Relaxed structures: Mg3Ba on amorphous HfO2

The learned potential PET-MAD made the oxide and the electrode by melting and quenching. DFT then relaxed the atoms toward forces of 0.1 eV/Å.

A periodic stack of oxide and electrode (Ba9Hf42Mg27O84), relaxed in r2SCAN:
162
Lattice="10.5 0 0 0 10.5 0 0 0 26.3048" pbc="T T T"
Hf 5.606 0.101 0.307
O 9.182 2.91 0.323
O 1.528 2.091 0.712
O 2.848 7.02 0.878
Hf 7.096 7.061 0.901
O 7.091 9.168 0.869
O 0.196 7.638 1.032
O 9.148 0.458 1.286
O 5.626 5.788 1.419
O 0.803 4.538 1.482
O 3.586 4.416 1.613
Hf 10.476 9.496 1.845
O 4.72 9.258 1.905
O 5.902 0.992 2.137
O 8.55 6.241 2.248
O 1.907 9.526 2.325
Hf 2.213 3.106 2.367
Hf 0.039 6.127 2.384
Hf 3.27 8.069 2.552
Hf 9.368 1.881 2.735
O 6.691 7.66 2.843
O 3.111 1.345 2.876
Hf 6.573 9.679 3.009
Hf 4.945 4.956 3.087
O 6.13 3.373 3.295
O 0.161 0.464 3.381
O 9.604 8.484 3.411
O 1.53 6.988 3.454
O 0.596 2.957 3.57
O 8.128 0.55 3.695
Hf 4.883 1.81 3.781
O 4.189 6.66 3.815
O 8.627 3.233 4.005
O 3.568 3.62 4.01
Hf 2.059 0.085 4.23
Hf 8.107 7.03 4.217
O 9.954 5.827 4.434
O 5.402 0.04 4.605
O 3.119 8.886 4.609
O 6.71 5.601 4.751
O 7.284 8.898 4.839
Hf 7.102 3.729 5.201
Hf 0.574 7.526 5.197
Hf 9.188 10.065 5.198
O 2.911 1.361 5.525
Hf 10.25 3.351 5.459
O 0.725 9.568 5.511
O 5.47 2.646 5.672
Hf 3.8 7.099 5.746
O 10.038 1.459 5.88
O 9.238 7.894 5.868
Hf 3.382 3.324 6.216
O 1.445 3.853 6.441
O 4.066 5.247 6.379
Hf 6.111 9.8 6.364
O 8.577 3.785 6.567
O 1.944 7.14 6.582
O 7.911 0.003 6.714
O 5.293 7.999 6.657
Ba 2.219 10.292 7.796
Ba 8.756 1.678 8.404
Ba 1.548 5.48 8.707
Ba 6.081 6.23 8.693
Mg 4.48 2.61 9.084
Mg 5.584 10.283 9.722
Mg 9.121 7.954 10.492
Mg 3.263 8.424 11.03
Mg 2.685 1.183 11.096
Mg 6.775 2.859 11.087
Mg 8.059 0.199 12.056
Mg 0.513 9.789 12.124
Mg 6.176 8.24 12.162
Mg 7.88 5.468 12.268
Ba 0.082 3.06 12.631
Ba 4.139 4.731 12.587
Mg 0.869 6.628 12.551
Mg 5.082 0.71 12.752
Mg 8.847 8.095 13.628
Mg 7.188 2.833 14.149
Mg 3.874 8.59 14.096
Mg 2.311 0.706 14.238
Mg 9.659 0.281 14.745
Mg 6.285 6.814 14.85
Mg 6.714 9.852 14.878
Mg 9.189 5.418 15.18
Mg 0.959 8.405 15.24
Mg 2.534 5.86 15.414
Mg 4.823 1.463 15.949
Mg 5.375 4.428 16.573
Mg 2.472 3.117 16.946
Mg 1.294 0.336 17.238
Ba 8.493 2.384 17.657
Mg 0.673 5.482 17.79
Ba 8.537 8.325 17.828
Ba 4.426 8.033 18.047
O 6.285 1.757 19.209
Hf 4.733 3.017 19.34
O 8.815 0.078 19.438
O 6.446 9.036 19.642
O 0.519 5.09 19.785
Hf 1.69 3.369 20.007
O 8.169 6.739 20.007
O 3.389 4.512 20.08
O 5.255 6.805 20.148
Hf 0.1 0.044 20.333
Hf 7.014 0.308 20.329
O 3.344 1.957 20.481
O 0.2 2.042 20.61
O 2.066 9.942 20.792
O 5.85 4.055 20.878
Hf 9.693 5.962 20.991
Hf 6.793 7.678 21.145
O 10.371 8.446 21.116
Hf 4.439 5.557 21.429
O 9.043 4.133 21.627
O 7.842 1.632 21.741
O 5.464 0.436 21.811
Hf 3.497 0.488 21.863
O 2.661 6.406 21.894
Hf 1.796 8.203 21.913
O 7.577 9.473 22.086
Hf 7.201 3.471 22.17
O 1.413 3.557 22.214
O 10.204 0.312 22.377
O 8.417 7.022 22.593
O 3.543 9.037 22.598
Hf 10.21 2.419 22.65
O 0.312 6.268 22.686
O 5.492 7.08 22.712
O 3.908 4.381 23.108
Hf 9.43 8.871 23.085
Hf 6.939 0.566 23.494
Hf 1.882 5.132 23.459
O 2.998 1.314 23.631
O 5.951 2.445 23.559
O 1.023 8.721 23.626
O 7.485 4.669 23.755
O 8.482 2.223 24.033
O 10.268 4.08 24.086
Hf 9.202 5.926 24.237
Hf 4.548 8.152 24.172
O 8.506 10.11 24.415
Hf 4.198 2.902 24.456
O 3.05 6.697 24.595
O 5.636 9.863 24.572
O 0.505 1.751 24.698
O 9.597 7.782 24.845
O 2.574 4.009 25.244
O 0.713 5.836 25.299
Hf 7.384 3.563 25.431
O 2.966 9.248 25.424
Hf 2.185 0.616 25.488
Hf 9.298 0.95 25.647
Hf 1.281 7.838 25.557
O 5.395 4.002 25.696
O 5.492 7.132 25.696
O 7.023 1.363 25.812
Hf 0.584 3.682 25.939
O 4.039 1.352 26.005
O 8.095 5.51 25.996
O 0.5 9.978 26.109
Hf 4.081 5.673 26.269

A periodic stack of oxide and electrode (Ba9Hf42Mg27O84), relaxed in r2SCAN:
162
Lattice="10.5 0 0 0 10.5 0 0 0 26.2546" pbc="T T T"
O 0.678 1.088 0.105
O 6.533 9.147 0.059
Hf 7.325 0.467 0.19
Hf 5.293 3.399 0.22
O 9.258 8.21 0.221
O 4.543 1.432 0.322
O 7.089 2.416 0.694
Hf 2.462 7.62 0.69
O 3.759 9.258 0.75
O 1.048 5.988 0.922
O 8.838 0.131 1.535
O 9.646 3.608 1.703
O 6.926 7.199 1.675
O 3.995 3.398 1.83
O 6.147 4.538 1.786
Hf 5.391 8.632 1.782
O 4.005 6.943 1.871
O 2.336 0.901 1.959
Hf 0.155 1.676 1.955
O 1.379 8.694 1.998
O 6.187 0.089 2.111
Hf 9.857 8.735 2.138
Hf 4.276 1.334 2.429
Hf 7.644 3.384 2.542
O 9.427 6.708 2.526
Hf 0.176 5.107 2.657
Hf 4.351 5.16 2.83
O 0.147 0.137 3.218
O 2.219 5.265 3.404
O 4.014 10.016 3.447
O 8.86 1.928 3.461
O 0.885 2.855 3.576
Hf 7.54 6.881 3.642
O 8.451 8.907 3.628
Hf 7.634 0.312 3.667
O 6.245 2.146 3.67
O 5.95 8.286 3.744
Hf 1.953 9.748 3.748
O 8.201 4.83 3.821
O 5.793 5.784 4.131
O 0.424 8.174 4.12
O 3.567 2.09 4.207
O 0.131 5.306 4.798
O 2.938 8.192 4.778
Hf 2.493 3.673 4.94
Hf 10.408 1.691 5.107
Hf 1.568 6.747 5.199
O 6.37 10.466 5.23
Hf 4.785 8.957 5.261
O 8.926 0.211 5.475
Hf 5.133 1.676 5.55
O 8.455 7.111 5.511
O 1.049 10.406 5.536
Hf 9.702 8.784 5.633
Hf 8.822 4.832 5.864
Hf 4.938 5.315 5.919
O 9.199 2.954 6.132
O 1.412 2.537 6.203
O 2.756 5.458 6.195
O 4.083 0.14 6.272
O 4.372 3.36 6.352
O 5.088 7.362 6.415
O 6.902 4.893 6.573
O 0.61 7.657 6.679
Mg 7.585 0.295 7.017
Ba 2.193 0.705 7.853
Ba 7.125 7.233 8.083
Ba 1.19 6.166 8.737
Ba 7.235 3.463 8.831
Ba 7.279 10.076 11.196
Mg 3.929 3.754 11.398
Mg 8.879 6.417 11.417
Mg 10.495 3.659 11.47
Mg 1.971 1.171 11.693
Mg 5.545 6.613 11.731
Mg 3.336 9.007 11.725
Mg 2.194 6.182 12.292
Mg 0.362 8.768 12.407
Mg 9.961 1.081 13.431
Mg 4.59 1.452 13.468
Mg 1.929 3.314 13.909
Ba 7.465 3.817 13.989
Mg 10.355 5.938 14.168
Mg 4.992 8.76 14.236
Mg 7.726 7.442 14.278
Mg 4.227 5.44 14.369
Mg 2.117 0.227 14.727
Mg 7.341 0.188 14.832
Mg 2.22 7.892 14.781
Mg 9.969 9.018 15.996
Mg 1.889 5.371 16.277
Mg 3.864 3.096 16.4
Mg 4.663 0.349 16.609
Ba 10.396 2.25 17.088
Mg 9.518 5.968 17.115
Mg 7.502 10.363 17.831
Ba 5.78 6.624 18.226
Ba 2.15 9.059 18.979
Mg 1.595 4.955 19.16
Mg 8.778 7.978 19.16
O 7.023 8.944 19.179
O 1.952 2.966 19.539
O 9.256 3.042 19.475
Hf 3.813 2.122 19.67
O 5.688 2.848 19.907
O 4.438 8.152 20.028
O 3.951 0.271 20.127
Hf 7.568 1.984 20.084
O 0.747 0.567 20.181
Hf 8.859 5.054 20.304
O 4.849 5.399 20.329
O 2.082 6.508 20.318
O 7.631 6.679 20.383
Hf 5.692 9.72 20.419
Hf 0.35 2.493 20.724
O 0.285 4.694 20.764
O 9.728 8.14 20.99
O 7.557 3.87 21.264
Hf 3.784 6.771 21.332
O 6.659 0.816 21.469
O 9.147 1.355 21.526
Hf 5.464 4.02 21.642
O 3.769 2.779 21.736
Hf 10.461 9.976 21.673
O 1.653 8.793 21.794
Hf 0.722 6.568 21.868
Hf 7.96 7.639 22.171
O 6.237 8.783 22.205
O 9.019 5.819 22.449
O 0.988 2.482 22.608
O 3.854 5.05 22.674
O 8.763 9.563 22.823
O 6.322 5.73 22.905
Hf 7.687 1.3 23.196
O 4.208 7.634 23.197
O 1.3 5.085 23.265
O 6.463 2.991 23.379
Hf 2.634 3.451 23.389
O 0.555 10.388 23.617
Hf 7.877 4.549 23.732
Hf 2.293 8.419 23.72
O 8.989 2.84 23.844
O 0.255 7.511 23.815
Hf 4.733 5.82 24.346
O 7.8 7.905 24.291
Hf 5.579 9.007 24.257
O 3.748 9.811 24.423
O 6.438 0.359 24.455
Hf 0.225 1.867 24.513
O 2.444 1.755 24.572
Hf 9.727 9.098 24.674
O 8.905 0.556 25.034
O 3.961 4.071 25.076
Hf 0.592 5.575 25.127
O 2.631 6.687 25.108
O 9.011 5.573 25.244
O 0.805 3.655 25.273
O 6.496 4.973 25.384
O 5.47 7.294 25.461
O 1.485 9.049 25.619
Hf 2.717 0.372 26.006
Hf 7.515 6.891 26.022

A periodic stack of oxide and electrode (Ba9Hf42Mg27O84), relaxed in r2SCAN:
162
Lattice="10.5 0 0 0 10.5 0 0 0 25.7282" pbc="T T T"
O 1.169 0.398 0.036
Hf 8.33 6.889 0.099
Hf 1.114 4.244 0.367
O 7.696 2.937 0.594
Hf 6.086 9.44 0.849
O 9.922 5.952 1.055
O 4.623 2.547 1.189
O 2.009 6 1.192
O 2.143 8.697 1.248
O 10.265 2.959 1.266
O 7.316 5.542 1.285
O 4.053 10.385 1.31
Hf 10.333 0.686 1.514
O 4.576 6.165 1.628
O 9.926 9.111 1.552
Hf 6.498 1.786 1.729
O 7.487 7.985 1.694
O 2.363 3.638 1.944
Hf 0.646 7.496 1.938
Hf 8.657 4.172 2.035
O 7.429 10.467 2.101
O 1.547 0.884 2.606
O 5.288 8.535 2.682
Hf 3.379 2.022 2.837
Hf 6.284 6.586 2.77
Hf 3.441 9.171 2.794
Hf 3.148 5.322 2.963
O 8.046 2.467 3.063
Hf 8.475 9.105 3.322
O 5.318 1.337 3.377
O 2.345 7.478 3.388
O 9.761 0.276 3.59
O 9.712 4.782 3.643
O 4.269 3.726 3.651
O 7.098 4.842 3.667
O 10.201 7.73 3.695
O 3.346 0.092 4.195
O 7.588 7.422 4.226
O 4.789 6.119 4.286
O 1.79 5.273 4.42
Hf 1.171 0.556 4.721
O 2.169 2.482 4.721
O 7.483 10.366 4.809
Hf 8.392 1.725 4.856
Hf 5.678 4.07 5.05
Hf 8.445 5.712 5.146
Hf 5.44 0.346 5.163
Hf 0.429 3.943 5.217
Hf 1.239 7.252 5.174
O 10.312 1.876 5.503
O 6.524 2.283 5.527
O 1.224 9.234 5.514
O 8.813 3.764 5.81
O 5.07 8.918 5.761
O 10.297 6.043 5.955
O 6.606 5.606 6.169
Hf 4.889 7.05 6.162
O 2.901 7.074 6.417
O 4.316 1.12 6.568
O 4.369 4.115 6.594
Hf 3.016 2.629 6.691
O 1.337 3.853 6.982
Ba 2.924 9.652 7.699
Ba 10.15 2.314 8.29
Ba 6.183 4.387 8.638
Ba 2.133 5.714 8.667
Mg 9.154 9.132 8.832
Mg 6.076 8.014 9.371
Mg 6.886 0.806 10.032
Mg 3.194 2.055 9.987
Mg 9.036 6.303 10.125
Mg 0.887 8.707 11.227
Mg 9.836 0.88 11.567
Mg 8.295 3.476 11.671
Mg 1.006 3.597 11.717
Mg 8.035 8.827 11.756
Mg 4.725 10.065 11.799
Mg 6.529 6.028 12.222
Mg 5.085 2.905 12.257
Mg 3.269 5.948 12.429
Mg 2.151 0.963 12.941
Mg 7.333 0.909 13.235
Ba 9.993 6.154 13.637
Mg 9.928 9.889 14.131
Mg 9.993 2.458 14.306
Mg 2.81 8.673 14.299
Mg 6.498 8.619 14.447
Mg 4.705 1.009 14.709
Mg 2.76 3.623 14.657
Mg 6.955 3.502 14.801
Mg 5.178 5.913 14.891
Mg 0.452 8.492 16.484
Mg 4.566 9.242 16.768
Mg 4.726 3.469 17.137
Ba 8.267 6.04 17.442
Ba 2.823 6.281 17.395
Ba 1.893 0.982 17.554
Ba 7.547 0.85 17.711
O 4.348 4.506 18.971
O 1.13 6.106 19.313
O 0.742 2.343 19.449
O 9.187 4.273 19.36
O 0.365 9.977 19.547
O 6.798 5.779 19.584
O 6.381 2.467 19.726
O 8.81 7.771 19.719
Hf 0.332 7.989 19.714
O 4.776 7.475 19.768
Hf 0.644 4.275 19.917
Hf 4.151 9.396 19.869
Hf 4.299 2.668 20.071
O 8.647 1.216 20.245
O 3.126 0.739 20.299
O 6.236 9.686 20.271
Hf 7.524 4.095 20.395
Hf 6.959 7.651 20.489
O 2.362 8.468 20.549
Hf 4.268 5.686 20.646
Hf 0.032 0.96 20.713
O 2.676 3.99 20.788
Hf 6.933 1.029 21.319
O 5.41 4.258 21.446
O 5.029 1.368 21.629
O 0.263 4.548 21.836
O 8.094 5.448 21.87
O 0.278 7.414 21.933
O 5.727 6.679 21.984
O 1.315 1.847 22.261
O 7.445 2.903 22.297
O 2.936 6.06 22.299
O 7.496 8.384 22.384
Hf 3.225 0.863 22.455
Hf 2.146 7.993 22.495
O 4.204 9.093 22.484
O 9.925 0.035 22.553
Hf 2.048 4.184 22.888
O 3.557 2.852 22.96
Hf 9.739 5.965 23.033
Hf 6.463 4.923 23.147
O 7.248 0.389 23.217
O 1.896 9.954 23.346
Hf 5.677 8.122 23.449
Hf 8.706 9.449 23.703
O 9.499 2.717 24.029
Hf 0.344 1.31 24.052
O 0.666 5.191 24.249
O 8.082 5.548 24.349
Hf 7.66 2.071 24.406
O 5.916 3.354 24.365
O 5.371 6.263 24.371
O 9.587 7.694 24.354
O 3.813 0.799 24.461
O 2.424 7.718 24.535
O 1.7 2.784 24.775
O 3.21 4.658 24.926
Hf 4.097 2.749 24.963
O 7.158 8.568 24.976
O 9.163 0.421 25.149
O 4.644 8.516 25.339
Hf 2.797 9.698 25.296
Hf 3.695 6.498 25.557
O 6.347 0.765 25.704

A periodic stack of oxide and electrode (Ba9Hf42Mg27O84), relaxed in r2SCAN:
162
Lattice="10.5 0 0 0 10.5 0 0 0 26.0748" pbc="T T T"
O 9.61 0.124 0.111
O 4.907 0.227 0.149
O 9.11 8.201 0.127
Hf 5.853 4.273 0.188
Hf 3.301 1.629 0.306
Hf 3.584 6.808 0.413
O 1.329 1.226 0.53
Hf 7.555 6.943 0.65
O 9.435 5.771 1.043
O 8.957 2.664 1.074
O 7.3 10.136 1.095
O 5.616 7.599 1.155
O 1.84 6.049 1.279
O 3.285 8.574 1.413
O 4.319 5.298 1.561
O 0.815 9.273 1.725
Hf 5.215 9.53 1.746
O 7.062 5.181 1.802
O 2.922 2.89 1.886
O 5.73 2.932 1.917
Hf 7.379 1.619 1.984
Hf 9.304 9.323 1.96
O 3.543 0.491 2.298
Hf 9.114 4.311 2.382
O 8.001 7.854 2.491
Hf 2.496 4.682 2.763
O 0.412 3.522 2.902
O 8.856 0.466 3.012
O 5.99 0.614 3.14
Hf 2.336 9.578 3.085
Hf 5.498 4.917 3.267
Hf 4.29 2.252 3.411
O 7.948 2.953 3.461
O 4.623 8.987 3.72
O 9.953 8.68 4.018
O 1.241 0.505 4.056
O 8.91 5.421 4.087
O 3.684 5.731 4.176
Hf 8.004 7.262 4.374
Hf 0.863 2.401 4.486
O 2.739 3.24 4.515
O 1.144 5.506 4.452
O 5.701 3.454 4.632
O 6.127 6.574 4.551
O 2.346 8.354 4.787
Hf 9.089 10.494 4.996
O 7.527 9.095 5.056
Hf 5.687 10.267 5.07
O 4.279 1.123 5.223
Hf 4.315 7.467 5.193
O 9.598 1.903 5.398
Hf 7.492 2.897 5.524
O 7.305 0.908 5.711
Hf 0.525 8.12 5.711
Hf 10.069 5.228 5.841
Hf 2.533 4.933 5.956
O 9.197 7.104 6.059
O 0.841 3.636 6.246
O 5.175 8.827 6.364
O 10.191 9.706 6.517
O 8.592 4.116 6.572
Mg 4.298 2.243 6.848
O 3.887 6.265 6.789
O 1.121 6.424 6.807
Ba 7.499 8.661 7.841
Mg 5.139 4.984 7.898
Ba 10.09 2.209 8.254
Mg 6.324 2.401 9.052
Ba 2.393 7.1 9.159
Mg 2.99 3.177 9.262
Mg 4.169 0.194 9.352
Mg 7.962 5.338 9.835
Mg 5.074 4.837 10.94
Mg 6.988 0.059 11.041
Mg 1.632 0.3 11.095
Mg 9.258 8.304 11.071
Mg 6.198 7.588 11.195
Mg 4.518 2.116 11.872
Mg 7.548 3.067 11.879
Ba 0.69 4.037 12.003
Mg 4.338 9.523 12.622
Mg 9.466 0.712 12.816
Mg 8.257 5.892 12.839
Mg 7.492 8.712 13.849
Ba 0.978 8.176 13.916
Mg 6.512 1.114 13.963
Ba 5.116 5.401 14.684
Ba 2.274 1.456 14.754
Mg 8.685 3.223 14.969
Mg 4.908 9.557 15.547
Mg 0.95 4.821 15.804
Mg 8.852 6.385 15.769
Mg 5.489 2.034 16.488
Ba 2.494 7.716 17.692
Mg 0.326 2.474 17.751
Mg 3.22 3.942 17.756
Ba 7.834 9.357 17.969
Mg 3.14 0.788 18.18
O 9.411 1.178 18.715
Mg 6.301 4.093 18.66
O 0.544 8.556 19.302
O 8.182 4.029 19.513
Hf 0.373 0.009 19.657
O 6.21 2.393 19.947
O 3.987 0.49 20.042
Hf 8.272 2.163 20.116
O 3.841 7.807 20.056
O 3.551 3.83 20.159
O 5.996 5.44 20.189
O 1.881 5.722 20.162
O 6.431 9.226 20.219
Hf 4.055 5.831 20.418
O 8.708 7.265 20.432
Hf 0.309 6.948 20.535
Hf 1.397 3.684 20.74
O 9.078 10.052 20.74
Hf 4.524 2.21 21.034
Hf 7.899 5.416 21.002
Hf 4.573 9.358 21.015
O 10.099 2.444 21.26
O 10.021 5.119 21.253
O 0.987 0.154 21.555
Hf 7.716 8.662 21.622
O 2.549 2.284 21.755
O 7.734 1.389 21.962
O 0.932 7.608 22.19
O 7.185 6.758 22.404
Hf 9.677 0.674 22.467
O 3.937 6.148 22.498
O 7.931 4.117 22.592
O 4.5 0.712 22.66
O 1.465 4.298 22.744
O 5.774 8.781 22.681
O 3.144 9.175 22.655
O 5.105 3.289 22.824
Hf 2.335 0.707 23.013
Hf 9.975 4.288 23.253
O 8.719 9.491 23.266
Hf 2.456 7.383 23.394
Hf 6.929 2.5 23.495
O 9.248 2.253 23.944
Hf 3.332 4.045 23.91
Hf 5.845 6.809 23.896
O 9.857 6.044 24.042
O 0.514 0.361 24.073
Hf 4.88 9.887 24.25
O 6.665 0.524 24.303
O 2.39 2.297 24.403
O 4.157 7.907 24.709
O 2.342 5.728 24.787
O 4.723 5.415 24.922
O 6.695 8.311 25.043
O 2.896 10.363 24.953
O 1.342 7.935 25.109
Hf 8.014 9.78 25.137
O 7.063 5.743 25.223
O 0.26 4.031 25.33
O 6.982 2.939 25.412
O 4.27 3.165 25.577
Hf 10.278 2.15 25.728
Hf 0.395 6.079 25.734
Hf 1.086 9.807 25.784

A periodic stack of oxide and electrode (Ba9Hf42Mg27O84), relaxed in r2SCAN:
162
Lattice="10.5 0 0 0 10.5 0 0 0 27.0944" pbc="T T T"
Hf 1.63 1.679 0.22
Hf 0.252 8.861 0.435
Hf 8.143 1.48 0.625
O 10.113 2.305 0.614
O 8.202 5.428 0.648
O 6.116 2.365 0.794
O 1.546 10.317 1.053
O 9.298 10.191 1.183
O 0.343 4.816 1.306
O 1.712 7.881 1.451
O 6.789 10.462 1.463
O 7.176 7.553 1.632
O 4.304 9.572 1.636
O 9.809 7.602 1.84
O 5.968 4.85 1.89
O 2.675 5.579 1.871
O 1.707 2.495 2.089
O 8.203 2.919 2.167
Hf 8.399 8.963 2.511
Hf 10.243 3.282 2.567
Hf 2.586 9.287 2.647
Hf 7.659 5.736 2.701
Hf 0.941 6.335 2.696
O 4.329 1.538 2.799
Hf 5.909 3.013 2.835
Hf 5.558 10.449 3.123
O 9.527 5.123 3.373
O 1.823 0.339 3.712
Hf 2.676 2.388 3.816
O 6.673 1.539 4.032
O 1.943 7.809 3.96
O 7.013 9.37 3.983
O 9.789 2.053 4.116
O 1.37 4.036 4.139
O 9.684 9.484 4.091
O 4.38 3.533 4.202
O 7.036 4.232 4.229
O 8.087 7.085 4.197
O 4.244 9.331 4.242
Hf 0.243 0.505 5.006
O 5.189 6.294 5.043
Hf 8.026 2.557 5.288
Hf 9.376 5.952 5.374
Hf 8.179 9.161 5.621
O 1.764 1.942 5.69
Hf 4.797 8.04 5.705
Hf 5.155 4.472 5.804
Hf 1.139 7.815 5.791
O 8.674 0.61 6.01
O 9.512 3.926 5.989
Hf 1.268 3.937 6.261
O 9.417 7.758 6.406
O 0.885 9.732 6.408
O 3.264 4.33 6.531
O 0.831 5.908 6.54
O 6.58 3.146 6.598
O 3.055 7.905 6.642
O 6.443 8.78 6.622
Ba 2.553 0.431 7.962
Ba 2.925 6.101 8.666
Ba 7.42 3.441 9.035
Ba 7.383 8.142 9.078
Mg 0.815 3.073 9.781
Mg 3.84 3.159 10.78
Mg 10.133 5.884 10.761
Mg 9.826 0.422 11.176
Mg 4.271 8.81 11.233
Mg 5.406 6.029 11.497
Mg 2.364 0.669 11.612
Mg 1.549 8.216 12.048
Mg 5.537 1.029 12.056
Mg 2.139 5.043 12.492
Mg 9.074 8.067 12.678
Mg 6.269 8.516 13.516
Mg 4.848 4.022 13.565
Ba 9.124 3.666 13.651
Mg 8.171 0.218 13.809
Mg 3.793 7.061 14
Mg 2.544 2.318 14.07
Mg 3.666 10.021 14.068
Mg 0.596 10.202 14.364
Mg 0.503 6.92 14.742
Mg 5.772 1.605 15.104
Mg 8.509 8.441 15.825
Mg 2.545 4.942 15.89
Mg 2.493 8.515 16.413
Mg 5.548 9.252 16.464
Ba 6.229 5.308 16.747
Mg 8.129 1.128 16.892
Ba 3.353 1.766 17.774
Mg 0.187 10.139 17.816
Ba 9.558 5.977 18.55
O 7.205 4.93 19.043
Mg 7.743 9.411 19.033
Ba 3.308 6.676 19.485
O 2.637 2.188 20.309
O 0.813 6.586 20.525
O 8.748 8.1 20.467
O 9.407 4.512 20.717
Hf 1.986 0.364 20.834
Hf 7.41 4.198 20.822
O 7.694 2.118 20.884
O 5.379 7.812 20.937
O 7.032 10.095 20.928
O 4.218 0.231 21.011
O 5.307 3.237 21.006
O 2.3 8.845 21.062
O 0.017 10.38 21.052
Hf 0.092 8.263 21.42
Hf 5.873 1.334 21.636
Hf 8.769 0.601 21.749
O 2.939 5.178 21.72
Hf 0.425 5.098 21.799
Hf 3.388 3.198 21.851
O 7.085 5.983 21.883
Hf 7.27 8.036 21.892
Hf 4.206 8.943 21.918
O 1.199 3.243 22.243
O 2.05 0.64 22.925
O 7.879 3.883 23.026
O 8.526 9.416 22.957
O 4.567 1.966 23.108
O 7.186 1.086 23.235
O 9.713 1.53 23.276
O 0.638 8.612 23.338
O 5.57 9.35 23.354
O 3.283 7.978 23.522
O 1.035 5.814 23.643
Hf 3.041 5.732 23.733
O 5.04 6.025 23.651
Hf 7.029 5.516 23.889
Hf 0.933 2.282 23.984
O 3.039 3.673 24.044
O 7.097 7.623 24.07
Hf 8.182 2.514 24.474
Hf 2.045 9.612 24.462
Hf 7.273 9.908 24.57
Hf 10.312 7.158 24.659
O 10.013 3.428 24.813
O 6.22 3.655 24.91
Hf 4.932 7.703 24.963
Hf 4.529 2.553 25.112
O 8.692 5.826 25.237
O 1.244 0.804 25.417
O 5.773 0.892 25.395
O 8.319 0.737 25.721
O 3.353 6.452 25.667
O 3.775 9.347 25.668
O 1.107 8.492 25.757
O 6.106 6.17 26.048
O 9.122 8.362 26.049
O 0.62 6.014 26.206
O 6.281 8.86 26.191
O 8.072 3.24 26.449
O 1.556 3.506 26.381
O 4.278 4.074 26.645
Hf 9.896 4.425 26.617
O 3.592 1.438 26.669
Hf 7.67 7.201 26.769
Hf 6.3 4.269 27.047
Hf 4.94 10.414 26.954
Hf 2.512 5.195 27.077
